Relaxed surfaces of AuBi (Cmcm)

Miller indices refer to the conventional cell with roughly a = 4.2 Å, b = 11.0 Å, c = 4.3 Å. A slab's termination, or an adsorbate's site, needn't be the most stable one. Unless it was free, the lattice is the bulk crystal's, which may come from another functional.

A (111) slab (6 Au and 6 Bi atoms), relaxed in RPBE with the first 4 atoms held:
12
Lattice="5.9558 0 0 -1.5109 5.8808 0 0 0 21.2496" pbc="T T F"
Au 0.943 2.649 10.158
Bi 0.725 5.727 10.31
Bi 3.72 3.362 10.94
Au 5.013 0.56 11.091
Au 0.815 5.836 7.366
Bi 2.109 2.998 7.531
Bi 5.195 0.625 8.109
Au 4.902 3.708 8.107
Bi 0.761 2.584 13.14
Au -0.457 5.382 13.143
Bi 3.847 0.21 13.719
Au 3.63 3.253 13.883

A (111) slab (6 Au and 6 Bi atoms), relaxed in RPBE with the first 6 atoms held:
12
Lattice="5.9558 0 0 -1.5109 5.8808 0 0 0 21.2496" pbc="T T F"
Au 0.815 5.836 6.116
Bi 2.109 2.998 6.281
Bi 5.195 0.625 6.859
Au 4.902 3.708 6.857
Au 0.943 2.649 8.908
Bi 0.725 5.727 9.06
Bi 3.685 3.404 9.509
Au 4.97 0.583 9.775
Bi 0.694 2.593 11.863
Au -0.516 5.395 11.858
Bi 3.803 0.231 12.404
Au 3.555 3.274 12.521

A (111) slab with H added as an adsorbate (12 Au, 12 Bi and 1 H atoms), relaxed in RPBE with the first 12 atoms held:
25
Lattice="4.4449 5.8808 0 -7.4667 5.8808 0 0 0 21.2496" pbc="T T F"
Au -5.141 5.836 6.116
Au 0.815 5.836 6.116
Bi 2.109 2.998 6.281
Bi 0.598 8.879 6.281
Bi -0.761 0.625 6.859
Au -1.054 3.708 6.857
Bi -2.272 6.506 6.859
Au -2.565 9.589 6.857
Au 0.943 2.649 8.908
Au -0.568 8.529 8.908
Bi -5.231 5.727 9.06
Bi 0.725 5.727 9.06
Bi -2.248 3.387 9.517
Au -2.489 6.429 9.766
Au 3.454 6.465 9.791
Bi -3.761 9.263 9.991
Bi 0.79 2.584 11.855
Au -6.419 5.424 11.867
Au -0.44 5.397 11.887
Bi -0.776 8.469 11.854
Bi -3.569 6.023 12.429
Au -2.306 3.225 12.52
Bi 2.355 6.102 12.465
Au -3.817 9.118 12.909
H -3.847 9.052 14.539

A (111) slab with H added as an adsorbate (12 Au, 12 Bi and 1 H atoms), relaxed in RPBE with the first 12 atoms held:
25
Lattice="4.4449 5.8808 0 -7.4667 5.8808 0 0 0 21.2496" pbc="T T F"
Au -5.141 5.836 6.116
Au 0.815 5.836 6.116
Bi 2.109 2.998 6.281
Bi 0.598 8.879 6.281
Bi -0.761 0.625 6.859
Au -1.054 3.708 6.857
Bi -2.272 6.506 6.859
Au -2.565 9.589 6.857
Au 0.943 2.649 8.908
Au -0.568 8.529 8.908
Bi -5.231 5.727 9.06
Bi 0.725 5.727 9.06
Bi -2.253 3.399 9.547
Bi -3.762 9.285 9.511
Au 3.465 6.459 9.749
Au -2.459 6.441 9.796
Bi 0.796 2.55 11.822
Bi -0.714 8.536 11.847
Au -6.507 5.433 11.908
Au -0.388 5.461 11.897
Bi -3.776 6.238 12.373
Bi 2.388 6.275 12.427
Au -3.873 9.235 12.523
Au -2.425 3.427 12.632
H -1.291 4.666 13.277

A (111) slab with H added as an adsorbate (12 Au, 12 Bi and 1 H atoms), relaxed in RPBE with the first 12 atoms held:
25
Lattice="4.4449 5.8808 0 -7.4667 5.8808 0 0 0 21.2496" pbc="T T F"
Au -5.141 5.836 6.116
Au 0.815 5.836 6.116
Bi 2.109 2.998 6.281
Bi 0.598 8.879 6.281
Bi -0.761 0.625 6.859
Au -1.054 3.708 6.857
Bi -2.272 6.506 6.859
Au -2.565 9.589 6.857
Au 0.943 2.649 8.908
Au -0.568 8.529 8.908
Bi -5.231 5.727 9.06
Bi 0.725 5.727 9.06
Bi -2.234 3.433 9.495
Bi -3.724 9.305 9.546
Au -2.492 6.469 9.786
Au 3.46 6.479 9.775
Bi 0.568 2.509 11.897
Au -6.447 5.416 11.884
Au -0.457 5.403 11.878
Bi -0.784 8.463 11.852
Bi -3.565 5.945 12.432
Au -2.324 3.236 12.538
Bi 2.365 6.161 12.45
Au -3.586 9.095 12.747
H -5.069 8.79 13.421
